Relaxed point defects in La4Pd3Sn (Pmm2)

Each is one defect in a periodic cell, named by the atoms that it adds and removes. Nearby atoms may have rearranged, and its site needn't be the most stable one. Unless it was free, the lattice is the bulk crystal's, which may come from another functional.

One interstitial Cl atom (ClLa32Pd24Sn8), relaxed in r2SCAN with the lattice free:
65
Lattice="-8.4898 -9.3588 0 8.4898 0 -11.1939 16.9795 -18.7177 -22.3879" pbc="T T T"
Pd 19.098 -23.371 -30.926
Pd 23.33 -18.7 -30.922
La 14.853 -23.379 -27.9
La 19.098 -18.7 -27.828
Pd 12.686 -25.722 -27.293
Pd 17.02 -21.036 -27.293
Pd 12.785 -23.444 -25.447
Pd 17.064 -18.7 -25.436
La 10.608 -21.48 -24.983
La 14.917 -21.104 -24.954
La 14.917 -16.295 -24.954
La 10.608 -25.682 -24.936
La 12.731 -18.7 -22.416
La 8.468 -23.389 -22.235
La 12.748 -14.011 -22.235
Sn 10.608 -21.064 -21.593
Sn 14.86 -16.398 -21.579
Sn 10.608 -16.335 -21.593
Sn 14.846 -11.643 -21.579
Pd 10.608 -18.7 -19.786
Pd 10.608 -14.029 -19.733
Pd 14.853 -14.02 -19.718
Pd 14.865 -9.341 -19.729
La 8.486 -21.011 -19.075
La 8.486 -16.388 -19.075
La 12.73 -16.388 -19.075
La 12.72 -11.588 -19.003
La 10.608 -14.062 -16.754
La 6.363 -14.02 -16.706
La 6.516 -18.7 -16.612
La 10.608 -9.341 -16.473
Pd 8.53 -16.363 -16.1
Pd 4.253 -21.086 -16.048
Pd 4.253 -16.314 -16.048
Pd 8.473 -11.727 -16.048
Pd 4.638 -18.7 -14.473
Pd 8.088 -9.341 -14.473
Pd 8.431 -14.085 -14.254
Pd 4.296 -13.956 -14.254
La 2.118 -15.92 -13.789
La 6.299 -11.745 -13.76
La 6.299 -6.936 -13.76
La 2.118 -11.717 -13.742
Cl 2.118 -18.7 -13.211
La 0.007 -9.341 -11.17
La 4.229 -9.341 -11.17
La 8.486 -9.341 -11.222
La -0.021 -14.011 -11.041
La 4.258 -4.671 -11.041
Sn 2.118 -11.66 -10.356
Sn 2.118 -7.021 -10.356
Sn 6.356 -7.039 -10.385
Sn 6.37 -2.284 -10.385
Pd 6.363 -4.661 -8.524
Pd 2.118 -9.341 -8.436
La 4.241 -2.293 -7.881
La 0.006 -11.588 -7.809
La 0.006 -7.094 -7.809
La 4.23 -7.094 -7.809
La 2.118 -4.62 -5.56
La -2.279 -9.341 -5.418
Pd -4.294 -11.677 -4.906
Pd -0.017 -6.955 -4.854
Pd -0.059 -4.597 -3.06
Pd -4.337 -9.341 -3.048
